Crystal record: Sr4As2ClBr (Imma)

Sr4As2ClBr was derived from Sr4As2ClBr (P2/m; itself a constructed crystal) by rearranging the As and Br atoms into a pattern of space group C2/m.

How was it computed?
Structure relaxed by HSE06 in the program VASP. Relaxed separately: r2SCAN (VASP) and the machine-learned potential PET-MAD-S 1.6+D3(BJ).

Computing times, on virtual CPUs of a shared Intel Xeon server
Method | k-points | One run
HSE06 (VASP) | 2×2×2 | 7.9 min on 16 CPUs
r2SCAN (VASP) | 4×4×4 | 3 min on 8 CPUs
OFR2 (VASP) | 4×4×4 | 24 min on 4 CPUs
HSEsol (VASP) | 2×2×2 | 4.7 min on 16 CPUs
PET-MAD-S 1.6+D3(BJ) | n/a | under 1 s on 1 CPU
One run is the wall time to compute the 16-atom cell from scratch, at fixed geometry with those k-points, plus any analysis of its bands, orbitals and charges, which differs between methods. Semilocal runs correct the energies, forces and stresses of HSE06 (VASP) for a coarse k-mesh, and a single run's time leaves them out.

The formation energy's elemental references include the Br2 molecule. The HSE06 k-mesh is coarse, which can put its gap about 0.05 eV off.

Where are the atoms?
The crystal is orthorhombic (Imma). Its primitive cell in extended XYZ format, in Å:
16
Lattice="-7.8054 4.4759 0.0527 -7.8054 -4.4759 0.0527 5.105 0 7.2708" pbc="T T T"
Cl 2.553 0 3.635
Cl -5.253 0 3.688
As 0 0 0
As -7.805 0 0.053
As -1.35 2.238 3.662
As -3.903 -2.238 0.026
Br -1.35 -2.238 3.662
Br -3.903 2.238 0.026
Sr -0.21 0 5.575
Sr -8.015 0 5.628
Sr -10.296 0 1.801
Sr -2.49 0 1.748
Sr -6.592 -2.238 1.781
Sr -6.653 2.238 1.694
Sr -3.853 -2.238 5.682
Sr -3.913 2.238 5.596

What does the calculation predict?
Method | Band gap (eV) | Formation energy (eV/atom) | Volume per atom (Å³) | Bulk modulus (GPa)
HSE06 | 1.30 | −1.749 | 31.90 | n/a
r2SCAN | 0.89 | −1.882 | 31.78 | n/a
PET-MAD-S 1.6+D3(BJ) | n/a | −1.944 | 30.93 | 35

In HSE06 the gap is direct in this ordered cell; the valence edge is mainly As p; the conduction edge is mainly Sr d. PBEsol in the program VASP disagrees on the band gap, giving 0.46 eV.

What is known of its stability?
At 0 K, PET-MAD-S 1.6+D3(BJ) finds no imaginary vibration at the zone centre. In HSE06 another ordering, of space group P2/m, lies 46 meV/atom lower.